Relaxed structures: amorphous Al0.7B0.3O0.6N0.6 on GaN

The learned potential PET-MAD made the insulator by melting and quenching. DFT then relaxed each cell, the stacks only partly.

A periodic stack with two interfaces, and hydrogen caps where the channel is cut (Al45B19Ga120H18N162O42), relaxed in r2SCAN:
406
Lattice="9.5674 5.5237 0 -9.5674 5.5237 0 0 0 47.6063" pbc="T T T"
Ga 1.532 8.225 0.039
Ga 1.583 2.731 0.122
Ga 4.787 2.764 0.117
Ga -1.604 8.344 0.097
Ga -3.25 5.537 0.15
Ga 3.156 5.529 0.312
N 6.309 7.379 0.547
N 1.565 10.114 0.527
N 0.007 1.77 0.628
N 1.53 4.61 0.623
N -4.845 4.605 0.687
N -1.635 4.573 0.666
N 4.761 4.615 0.656
N 7.932 4.653 0.688
N -6.38 7.349 0.66
N -0.044 7.297 0.661
N -3.196 7.381 0.698
N 3.177 7.367 0.686
Ga -7.986 4.616 2.529
Ga 6.364 7.364 2.53
Ga -0.01 1.814 2.576
Ga -4.799 4.599 2.607
Ga -1.595 4.595 2.6
Ga 1.567 4.603 2.625
Ga 4.807 4.606 2.623
Ga 7.973 4.623 2.585
Ga -6.376 7.353 2.611
Ga -3.182 7.368 2.632
Ga -0.007 7.351 2.599
Ga 3.195 7.388 2.635
N 0 0 3.237
N -4.784 2.762 3.237
N -1.595 2.762 3.237
N 1.595 2.762 3.237
N 4.784 2.762 3.237
N -6.378 5.524 3.237
N -3.189 5.524 3.237
N 0 5.524 3.237
N 3.189 5.524 3.237
N 6.378 5.524 3.237
N -1.595 8.286 3.237
N 1.595 8.286 3.237
Ga 0 0 5.194
Ga -4.784 2.762 5.194
Ga -1.595 2.762 5.194
Ga 1.595 2.762 5.194
Ga 4.784 2.762 5.194
Ga -6.378 5.524 5.194
Ga -3.189 5.524 5.194
Ga 0 5.524 5.194
Ga 3.189 5.524 5.194
Ga 6.378 5.524 5.194
Ga -1.595 8.286 5.194
Ga 1.595 8.286 5.194
N -3.189 1.841 5.835
N 0 1.841 5.835
N 3.189 1.841 5.835
N -7.973 4.603 5.835
N -4.784 4.603 5.835
N -1.595 4.603 5.835
N 1.595 4.603 5.835
N 4.784 4.603 5.835
N 7.973 4.603 5.835
N -3.189 7.365 5.835
N 0 7.365 5.835
N 3.189 7.365 5.835
Ga -3.189 1.841 7.792
Ga 0 1.841 7.792
Ga 3.189 1.841 7.792
Ga -7.973 4.603 7.792
Ga -4.784 4.603 7.792
Ga -1.595 4.603 7.792
Ga 1.595 4.603 7.792
Ga 4.784 4.603 7.792
Ga 7.973 4.603 7.792
Ga -3.189 7.365 7.792
Ga 0 7.365 7.792
Ga 3.189 7.365 7.792
N 0 0 8.432
N -4.784 2.762 8.432
N -1.595 2.762 8.432
N 1.595 2.762 8.432
N 4.784 2.762 8.432
N -6.378 5.524 8.432
N -3.189 5.524 8.432
N 0 5.524 8.432
N 3.189 5.524 8.432
N 6.378 5.524 8.432
N -1.595 8.286 8.432
N 1.595 8.286 8.432
Ga 0 0 10.389
Ga -4.784 2.762 10.389
Ga -1.595 2.762 10.389
Ga 1.595 2.762 10.389
Ga 4.784 2.762 10.389
Ga -6.378 5.524 10.389
Ga -3.189 5.524 10.389
Ga 0 5.524 10.389
Ga 3.189 5.524 10.389
Ga 6.378 5.524 10.389
Ga -1.595 8.286 10.389
Ga 1.595 8.286 10.389
N -3.189 1.841 11.029
N 0 1.841 11.029
N 3.189 1.841 11.029
N -7.973 4.603 11.029
N -4.784 4.603 11.029
N -1.595 4.603 11.029
N 1.595 4.603 11.029
N 4.784 4.603 11.029
N 7.973 4.603 11.029
N -3.189 7.365 11.029
N 0 7.365 11.029
N 3.189 7.365 11.029
H -3.189 1.841 12.049
H 0 1.841 12.049
H 3.189 1.841 12.049
H -7.973 4.603 12.049
H -1.595 4.603 12.049
H 4.784 4.603 12.049
H -3.189 7.365 12.049
H 0 7.365 12.049
H 3.189 7.365 12.049
H -3.189 1.841 16.009
H 0 1.841 16.009
H 3.189 1.841 16.009
H -7.973 4.603 16.009
H -1.595 4.603 16.009
H 4.784 4.603 16.009
H -3.189 7.365 16.009
H 0 7.365 16.009
H 3.189 7.365 16.009
N -3.189 1.841 17.029
N 0 1.841 17.029
N 3.189 1.841 17.029
N -7.973 4.603 17.029
N -4.784 4.603 17.029
N -1.595 4.603 17.029
N 1.595 4.603 17.029
N 4.784 4.603 17.029
N 7.973 4.603 17.029
N -3.189 7.365 17.029
N 0 7.365 17.029
N 3.189 7.365 17.029
Ga 0 0 17.669
Ga -4.784 2.762 17.669
Ga -1.595 2.762 17.669
Ga 1.595 2.762 17.669
Ga 4.784 2.762 17.669
Ga -6.378 5.524 17.669
Ga -3.189 5.524 17.669
Ga 0 5.524 17.669
Ga 3.189 5.524 17.669
Ga 6.378 5.524 17.669
Ga -1.595 8.286 17.669
Ga 1.595 8.286 17.669
N 0 0 19.626
N -4.784 2.762 19.626
N -1.595 2.762 19.626
N 1.595 2.762 19.626
N 4.784 2.762 19.626
N -6.378 5.524 19.626
N -3.189 5.524 19.626
N 0 5.524 19.626
N 3.189 5.524 19.626
N 6.378 5.524 19.626
N -1.595 8.286 19.626
N 1.595 8.286 19.626
Ga -3.189 1.841 20.266
Ga 0 1.841 20.266
Ga 3.189 1.841 20.266
Ga -7.973 4.603 20.266
Ga -4.784 4.603 20.266
Ga -1.595 4.603 20.266
Ga 1.595 4.603 20.266
Ga 4.784 4.603 20.266
Ga 7.973 4.603 20.266
Ga -3.189 7.365 20.266
Ga 0 7.365 20.266
Ga 3.189 7.365 20.266
N -3.189 1.841 22.223
N 0 1.841 22.223
N 3.189 1.841 22.223
N -7.973 4.603 22.223
N -4.784 4.603 22.223
N -1.595 4.603 22.223
N 1.595 4.603 22.223
N 4.784 4.603 22.223
N 7.973 4.603 22.223
N -3.189 7.365 22.223
N 0 7.365 22.223
N 3.189 7.365 22.223
Ga 0 0 22.863
Ga -4.784 2.762 22.863
Ga -1.595 2.762 22.863
Ga 1.595 2.762 22.863
Ga 4.784 2.762 22.863
Ga -6.378 5.524 22.863
Ga -3.189 5.524 22.863
Ga 0 5.524 22.863
Ga 3.189 5.524 22.863
Ga 6.378 5.524 22.863
Ga -1.595 8.286 22.863
Ga 1.595 8.286 22.863
N 0 0 24.82
N -4.784 2.762 24.82
N -1.595 2.762 24.82
N 1.595 2.762 24.82
N 4.784 2.762 24.82
N -6.378 5.524 24.82
N -3.189 5.524 24.82
N 0 5.524 24.82
N 3.189 5.524 24.82
N 6.378 5.524 24.82
N -1.595 8.286 24.82
N 1.595 8.286 24.82
Ga 3.187 7.36 25.439
Ga 1.605 10.119 25.421
Ga -3.179 1.835 25.468
Ga 0.007 1.875 25.496
Ga 3.177 1.853 25.497
Ga -4.775 4.616 25.473
Ga -1.577 4.619 25.458
Ga 1.594 4.594 25.515
Ga 4.786 4.606 25.474
Ga -3.184 7.37 25.455
Ga 0.003 7.356 25.475
Ga -1.607 10.111 25.451
N -3.147 1.837 27.384
N 3.168 1.865 27.43
N -7.966 4.612 27.366
N -4.728 4.648 27.447
N 4.806 4.608 27.417
N -1.503 4.692 27.377
N -3.155 7.393 27.374
N 0.054 7.361 27.402
N 3.201 7.379 27.369
N -1.566 10.091 27.412
N 0.008 1.889 27.529
N 1.631 4.572 27.466
Ga 0.005 0.018 27.78
Ga -4.753 2.777 27.922
Ga 3.221 5.523 28.029
Ga -3.1 5.58 28.005
Ga -4.772 8.278 27.998
Ga 1.618 8.311 27.99
Ga -1.608 2.889 28.092
Ga 0.089 5.542 28.134
Ga 6.409 5.488 28.118
Ga -6.362 5.56 28.07
Ga -1.556 8.253 28.11
Ga 1.642 2.76 28.342
N -2.194 3.272 29.818
O -6.747 5.345 29.769
O -4.598 7.996 29.757
O 4.681 7.982 29.756
O -2.667 5.734 29.903
O 3.095 5.69 29.896
N 6.588 5.659 29.934
N -1.389 7.95 29.946
O 1.686 8.108 29.884
O 0.404 5.69 30.031
N 1.632 3.031 30.2
Al -3.236 1.874 30.28
Al 3.211 7.375 30.443
B -2.687 4.382 30.526
B -2.274 7.02 30.598
Al 0.213 7.364 30.624
Al 1.792 4.763 30.829
B -4.905 8.135 31.059
B 1.068 2.544 31.448
Al -6.8 5.854 31.373
Al 6.13 4.919 31.475
O 4.873 3.762 31.748
O -5.348 6.936 31.725
N -3.415 4.316 31.775
O 1.309 1.273 31.961
N -2.595 7.166 31.95
O 6.11 7.319 32.002
O 3.174 7.45 32.224
O 0.441 3.455 32.27
B -3.693 3.067 32.411
Al -3.915 6.016 32.396
N 0.244 7.757 32.445
N 2.336 5.217 32.573
Al -1.547 8.502 32.613
N -6.987 4.697 32.725
O 7.302 4.615 32.773
Al 1.933 8.607 32.946
B 3.232 6.192 32.99
Al 0.953 4.552 33.549
O -4.361 3.123 33.646
Al -8.013 5.895 33.679
B -0.25 7.052 33.73
O -4.235 5.901 34.092
N 4.157 6.278 34.148
N -0.292 5.756 34.186
Al 7.88 5.362 34.362
N 0.092 10.538 34.377
B 4.72 7.57 34.455
N -0.985 8.245 34.458
O -2.097 1.461 34.665
B 0.222 9.199 34.652
N -7.058 6.95 34.766
N 1.512 8.458 34.838
B 2.734 2.783 34.992
Al -4.083 4.38 35.002
O 1.662 3.782 35.071
Al -5.289 6.795 35.252
N 4.092 3.154 35.365
Al 4.383 4.912 35.455
O 4.733 8.187 35.68
B -1.895 8.357 35.655
O 7.175 4.213 35.779
Al -1.179 5.732 35.836
N -2.438 4.276 35.923
B 1.991 7.89 35.945
Al -1.762 2.522 35.971
O -4.856 5.43 36.389
N -2.091 7.264 36.506
Al 1.023 3.798 36.769
O -0.163 2.468 36.853
O 0.253 5.422 36.893
N 2.491 7.322 37.04
N 4.808 5.557 37.137
O -2.716 1.679 37.245
Al 4.375 7.392 37.244
Al -3.563 4.763 37.384
Al 6.643 4.943 37.517
Al 1.553 6.056 38.065
N 2.204 4.222 38.184
B -2.966 2.615 38.258
N -4.31 3.17 38.323
Al -2.569 7.412 38.318
Al 4.101 4.337 38.406
Al -0.741 1.566 38.462
N 8.128 5.382 38.491
N 5.847 3.403 38.56
N -1.834 3.116 38.917
N -2.844 5.51 38.919
B -1.608 4.528 39.208
O -1.02 7.936 39.203
N -0.314 4.958 39.622
N 0.678 1.7 39.663
Al 1.086 3.6 39.727
Al -0.928 9.704 39.678
N 1.78 7.017 39.819
Al -4.124 4.266 39.87
Al -0.089 6.687 40.13
O -5.886 4.524 40.232
O 4.374 5.027 40.17
O 0.866 10.196 40.173
Al 2.245 8.847 40.27
Al 5.707 3.76 40.389
B -8.395 6.15 40.382
Al 2.764 5.553 41.111
O -2.122 9.509 41.136
N 2.059 3.924 41.178
O -4.385 7.83 41.183
O -3.363 3.783 41.294
O -7.518 6.356 41.548
O -0.454 7.324 41.751
Al -6.293 5.054 41.927
N 2.494 8.931 42.209
Al 1.985 2.592 42.285
Al -1.64 8.457 42.497
B 3.294 7.658 42.598
Al -3.374 2.784 42.664
N 2.387 6.545 42.672
Al 1.05 7.84 42.664
Al -4.626 7.42 42.788
O 4.619 7.604 42.773
N -1.948 1.587 43.137
B -0.73 2.119 43.069
O -5.124 5.68 43.153
N 0.454 2.676 43.357
O 3.384 2.49 43.487
O -3.151 8.21 43.544
N -0.239 8.647 43.818
O -3.298 3.964 44.01
Al -4.766 4.793 44.805
Al 7.782 6.437 44.937
Al 0.32 3.431 45.03
Al -0.138 7.166 45.136
B -0.579 9.437 45.067
Al 3.309 2.129 45.194
Al -2.093 4.365 45.204
Al -3.189 9.07 45.155
N -0.368 5.288 45.476
B 2.823 8.192 45.545
N -0.319 10.789 45.466
N 6.384 5.352 45.56
N -1.329 2.706 45.721
N -5.541 3.247 45.704
O -6.062 5.953 45.695
O 4.84 2.837 45.84
N 1.594 7.696 45.774
N -1.448 8.397 45.831
O 1.831 2.9 45.856
O -3.373 5.364 45.932
Ga 6.347 5.525 47.425
Ga -0.081 10.987 47.374
Ga -4.858 2.812 47.505
Ga -6.383 5.51 47.522
Ga -0.103 5.474 47.5
Ga -1.588 2.712 47.597

A periodic stack with two interfaces, and hydrogen caps where the channel is cut (Al45B19Ga120H18N162O42), relaxed in r2SCAN:
406
Lattice="9.5674 5.5237 0 -9.5674 5.5237 0 0 0 47.1257" pbc="T T T"
Ga 1.545 2.767 0.143
Ga -0.079 5.499 0.065
Ga 3.131 5.497 0.077
Ga -1.655 8.324 0.065
Ga 1.532 8.308 0.083
Ga 4.716 2.783 0.152
N -1.664 4.503 0.555
N -7.934 4.63 0.63
N -4.754 4.624 0.598
N 7.971 4.646 0.581
N -3.217 7.356 0.646
N 3.157 7.378 0.612
N -0.033 1.829 0.672
N 3.134 1.843 0.713
N 1.539 4.611 0.708
N 4.737 4.619 0.705
N 6.308 7.31 0.66
N -0.062 7.379 0.672
Ga -1.619 4.578 2.538
Ga -0.016 1.841 2.603
Ga 3.181 1.835 2.636
Ga -7.963 4.614 2.587
Ga -4.773 4.606 2.554
Ga 1.589 4.608 2.635
Ga 4.786 4.615 2.622
Ga 7.97 4.619 2.566
Ga -3.189 7.352 2.595
Ga -0.007 7.368 2.618
Ga 3.196 7.372 2.582
Ga 6.369 7.359 2.573
N 0 0 3.237
N -4.784 2.762 3.237
N -1.595 2.762 3.237
N 1.595 2.762 3.237
N 4.784 2.762 3.237
N -6.378 5.524 3.237
N -3.189 5.524 3.237
N 0 5.524 3.237
N 3.189 5.524 3.237
N 6.378 5.524 3.237
N -1.595 8.286 3.237
N 1.595 8.286 3.237
Ga 0 0 5.194
Ga -4.784 2.762 5.194
Ga -1.595 2.762 5.194
Ga 1.595 2.762 5.194
Ga 4.784 2.762 5.194
Ga -6.378 5.524 5.194
Ga -3.189 5.524 5.194
Ga 0 5.524 5.194
Ga 3.189 5.524 5.194
Ga 6.378 5.524 5.194
Ga -1.595 8.286 5.194
Ga 1.595 8.286 5.194
N -3.189 1.841 5.835
N 0 1.841 5.835
N 3.189 1.841 5.835
N -7.973 4.603 5.835
N -4.784 4.603 5.835
N -1.595 4.603 5.835
N 1.595 4.603 5.835
N 4.784 4.603 5.835
N 7.973 4.603 5.835
N -3.189 7.365 5.835
N 0 7.365 5.835
N 3.189 7.365 5.835
Ga -3.189 1.841 7.791
Ga 0 1.841 7.791
Ga 3.189 1.841 7.791
Ga -7.973 4.603 7.791
Ga -4.784 4.603 7.791
Ga -1.595 4.603 7.791
Ga 1.595 4.603 7.791
Ga 4.784 4.603 7.791
Ga 7.973 4.603 7.791
Ga -3.189 7.365 7.791
Ga 0 7.365 7.791
Ga 3.189 7.365 7.791
N 0 0 8.432
N -4.784 2.762 8.432
N -1.595 2.762 8.432
N 1.595 2.762 8.432
N 4.784 2.762 8.432
N -6.378 5.524 8.432
N -3.189 5.524 8.432
N 0 5.524 8.432
N 3.189 5.524 8.432
N 6.378 5.524 8.432
N -1.595 8.286 8.432
N 1.595 8.286 8.432
Ga 0 0 10.389
Ga -4.784 2.762 10.389
Ga -1.595 2.762 10.389
Ga 1.595 2.762 10.389
Ga 4.784 2.762 10.389
Ga -6.378 5.524 10.389
Ga -3.189 5.524 10.389
Ga 0 5.524 10.389
Ga 3.189 5.524 10.389
Ga 6.378 5.524 10.389
Ga -1.595 8.286 10.389
Ga 1.595 8.286 10.389
N -3.189 1.841 11.029
N 0 1.841 11.029
N 3.189 1.841 11.029
N -7.973 4.603 11.029
N -4.784 4.603 11.029
N -1.595 4.603 11.029
N 1.595 4.603 11.029
N 4.784 4.603 11.029
N 7.973 4.603 11.029
N -3.189 7.365 11.029
N 0 7.365 11.029
N 3.189 7.365 11.029
H -3.189 1.841 12.049
H 0 1.841 12.049
H 3.189 1.841 12.049
H -7.973 4.603 12.049
H -1.595 4.603 12.049
H 4.784 4.603 12.049
H -3.189 7.365 12.049
H 0 7.365 12.049
H 3.189 7.365 12.049
H -3.189 1.841 16.009
H 0 1.841 16.009
H 3.189 1.841 16.009
H -7.973 4.603 16.009
H -1.595 4.603 16.009
H 4.784 4.603 16.009
H -3.189 7.365 16.009
H 0 7.365 16.009
H 3.189 7.365 16.009
N -3.189 1.841 17.029
N 0 1.841 17.029
N 3.189 1.841 17.029
N -7.973 4.603 17.029
N -4.784 4.603 17.029
N -1.595 4.603 17.029
N 1.595 4.603 17.029
N 4.784 4.603 17.029
N 7.973 4.603 17.029
N -3.189 7.365 17.029
N 0 7.365 17.029
N 3.189 7.365 17.029
Ga 0 0 17.669
Ga -4.784 2.762 17.669
Ga -1.595 2.762 17.669
Ga 1.595 2.762 17.669
Ga 4.784 2.762 17.669
Ga -6.378 5.524 17.669
Ga -3.189 5.524 17.669
Ga 0 5.524 17.669
Ga 3.189 5.524 17.669
Ga 6.378 5.524 17.669
Ga -1.595 8.286 17.669
Ga 1.595 8.286 17.669
N 0 0 19.626
N -4.784 2.762 19.626
N -1.595 2.762 19.626
N 1.595 2.762 19.626
N 4.784 2.762 19.626
N -6.378 5.524 19.626
N -3.189 5.524 19.626
N 0 5.524 19.626
N 3.189 5.524 19.626
N 6.378 5.524 19.626
N -1.595 8.286 19.626
N 1.595 8.286 19.626
Ga -3.189 1.841 20.266
Ga 0 1.841 20.266
Ga 3.189 1.841 20.266
Ga -7.973 4.603 20.266
Ga -4.784 4.603 20.266
Ga -1.595 4.603 20.266
Ga 1.595 4.603 20.266
Ga 4.784 4.603 20.266
Ga 7.973 4.603 20.266
Ga -3.189 7.365 20.266
Ga 0 7.365 20.266
Ga 3.189 7.365 20.266
N -3.189 1.841 22.223
N 0 1.841 22.223
N 3.189 1.841 22.223
N -7.973 4.603 22.223
N -4.784 4.603 22.223
N -1.595 4.603 22.223
N 1.595 4.603 22.223
N 4.784 4.603 22.223
N 7.973 4.603 22.223
N -3.189 7.365 22.223
N 0 7.365 22.223
N 3.189 7.365 22.223
Ga 0 0 22.863
Ga -4.784 2.762 22.863
Ga -1.595 2.762 22.863
Ga 1.595 2.762 22.863
Ga 4.784 2.762 22.863
Ga -6.378 5.524 22.863
Ga -3.189 5.524 22.863
Ga 0 5.524 22.863
Ga 3.189 5.524 22.863
Ga 6.378 5.524 22.863
Ga -1.595 8.286 22.863
Ga 1.595 8.286 22.863
N 0 0 24.82
N -4.784 2.762 24.82
N -1.595 2.762 24.82
N 1.595 2.762 24.82
N 4.784 2.762 24.82
N -6.378 5.524 24.82
N -3.189 5.524 24.82
N 0 5.524 24.82
N 3.189 5.524 24.82
N 6.378 5.524 24.82
N -1.595 8.286 24.82
N 1.595 8.286 24.82
Ga 3.173 1.836 25.428
Ga -1.575 4.599 25.438
Ga -3.174 7.372 25.425
Ga -3.189 1.852 25.458
Ga 0.005 1.857 25.483
Ga -4.806 4.586 25.491
Ga 1.605 4.604 25.459
Ga 4.791 4.633 25.462
Ga 7.968 4.601 25.461
Ga 3.2 7.374 25.472
Ga 1.592 10.114 25.451
Ga 0.016 7.349 25.554
N -3.155 1.886 27.33
N 3.193 1.851 27.341
N -1.582 4.636 27.374
N 1.685 4.611 27.352
N -3.18 7.371 27.436
N 3.256 7.397 27.392
N -1.573 10.105 27.39
N 1.573 10.095 27.394
N 0.039 1.874 27.482
N -4.827 4.614 27.51
N 4.849 4.642 27.473
N 0.056 7.303 27.569
Ga 4.763 2.782 27.775
Ga -3.189 5.502 27.797
Ga 0 0.013 27.893
Ga 3.221 5.575 28.007
Ga -1.605 2.801 28.096
Ga 1.625 2.828 28.148
Ga -6.464 5.572 28.114
Ga 6.469 5.616 28.115
Ga 1.689 8.274 28.107
Ga -4.712 2.73 28.2
Ga 0.06 5.386 28.187
Ga -1.561 8.274 28.192
N 0.303 4.295 29.714
O 2.657 2.889 29.799
N -7.096 5.951 29.831
O 2.954 5.738 29.855
N 6.993 6.073 29.856
O 2.361 8.571 29.865
N -1.905 2.973 29.955
N 5.133 7.81 30.017
N -1.736 8.494 29.999
B -3 1.945 30.106
B -6.552 7.147 30.432
B -0.686 3.529 30.498
Al 1.97 4.431 30.574
Al 7.735 4.697 30.708
Al 3.47 7.307 30.692
Al -7.689 4.523 30.79
B -0.508 8.404 30.766
N -0.001 9.85 31.051
O 0.093 7.316 31.275
O -5.704 7.174 31.446
O -0.301 3.255 31.814
N 1.99 4.245 32.368
O 7.009 4.552 32.351
N 2.778 7.228 32.373
O -7.477 4.759 32.581
B 0.753 3.62 32.651
B 5.957 4.034 32.83
Al 0.964 7.277 32.819
Al 0.303 10.211 32.851
Al -5.251 7.266 33.139
N 4.888 3.454 33.308
O -0.486 0.613 33.406
Al 3.405 4.545 33.605
O -0.011 8.708 33.627
B 3.285 7.043 33.707
Al -6.406 5.286 33.936
O 0.412 3.331 33.99
N -4.636 5.77 33.984
O -6.928 7.027 33.951
N 4.279 6.107 34.137
O 0.061 6.272 34.079
B -1.026 1.347 34.301
O 2.351 7.62 34.63
Al -0.291 4.735 34.895
Al -0.472 7.728 35.013
Al 1.599 2.394 35.057
O 2.686 3.883 35.172
O -1.989 4.695 35.218
O -6.946 4.374 35.343
N -1.446 1.933 35.397
Al -3.459 5.859 35.405
B 2.189 8.497 35.702
O -1.994 7.524 35.817
Al 4.807 5.951 35.887
B 2.203 4.752 36.214
O 0.741 8.42 36.157
N 0.837 1.241 36.314
N 0.752 4.566 36.398
O -4.406 7.444 36.449
B -0.591 1.237 36.462
Al -2.454 3.33 36.464
Al -5.705 4.421 36.666
N -3.906 4.513 36.782
N 3.194 5.587 36.826
O 5.993 7.082 36.757
O 3.109 8.327 36.887
N 6.011 4.722 37.104
B 6.797 5.979 37.24
Al -2.88 8.354 37.203
B -5.456 7.372 37.388
N 8.198 6.244 37.596
B 0.185 4.197 37.687
N -5.98 5.975 37.694
Al -7.855 6.01 37.81
N -1.178 3.592 37.936
Al 0.358 8.598 37.886
Al 4.328 4.668 38.116
Al 2.949 6.979 38.073
N 3.678 2.95 38.177
Al -4.117 5.531 38.314
O -1.31 8.821 38.367
O -3.201 7.084 38.524
O 1.237 7.203 38.545
O 1.334 9.92 38.502
N 1.03 4.326 38.835
Al -0.672 1.904 38.902
O 1.077 1.59 39.01
Al 2.173 3 39.238
N 4.031 6.071 39.293
Al 0.85 5.868 39.653
Al -1.557 4.201 39.775
N -3.408 4.906 39.926
B 4.389 7.254 39.974
N 3.58 8.485 39.959
Al -2.531 6.608 40.071
Al -1.339 9.349 40.136
Al 1.965 9.352 40.149
N -0.876 5.869 40.262
O 7.718 5.381 40.601
O 5.648 7.533 40.649
N -1.024 2.59 40.677
O 0.312 8.721 40.723
Al -4.56 3.796 40.867
O -7.23 5.383 40.904
N 2.355 3.252 41.013
O -2.118 8.019 41.051
O 1.52 6.289 41.29
Al 7.206 6.864 41.316
Al -0.358 7.176 41.489
Al 0.613 2.693 41.846
Al 2.334 4.853 41.897
B -7.567 5.584 42.196
Al 3.4 2.491 42.331
N -4.65 4.081 42.641
N 1.934 1.397 42.814
O 3.771 4.273 42.934
O 1.036 4.28 43.017
O 1.711 9.999 42.964
O -0.809 6.801 43.19
N 6.808 6.968 43.208
O -0.356 2.108 43.307
N -4.819 7.163 43.338
Al -3.843 2.902 43.694
O -2.062 3.723 43.8
B -1.609 2.337 43.892
Al -4.668 5.359 43.851
Al -1.521 5.32 44.205
Al 0.924 1.577 44.35
Al -7.614 4.569 44.645
Al 4.454 4.558 44.568
B 6.828 6.359 44.593
Al -3.303 7.655 44.592
Al 1.358 4.613 44.705
B -5.544 7.173 44.687
Al -0.104 7.446 44.719
N -3.144 5.837 45.005
Al 3.087 7.343 45.039
N 6.035 5.315 45.134
N -6.127 5.867 45.134
N 2.953 5.516 45.229
N 1.51 8.314 45.209
N 4.591 8.29 45.162
N -1.798 1.748 45.288
O -8.887 5.64 45.323
N -0.05 5.644 45.312
O -1.668 8.213 45.269
N 4.61 2.799 45.395
O 1.395 2.949 45.397
Ga -1.671 2.581 47.001
Ga -4.752 2.778 47.045
Ga -3.187 5.529 46.95
Ga 6.3 5.499 47.017
Ga 0.025 0.033 47.104
Ga -6.309 5.585 47.091
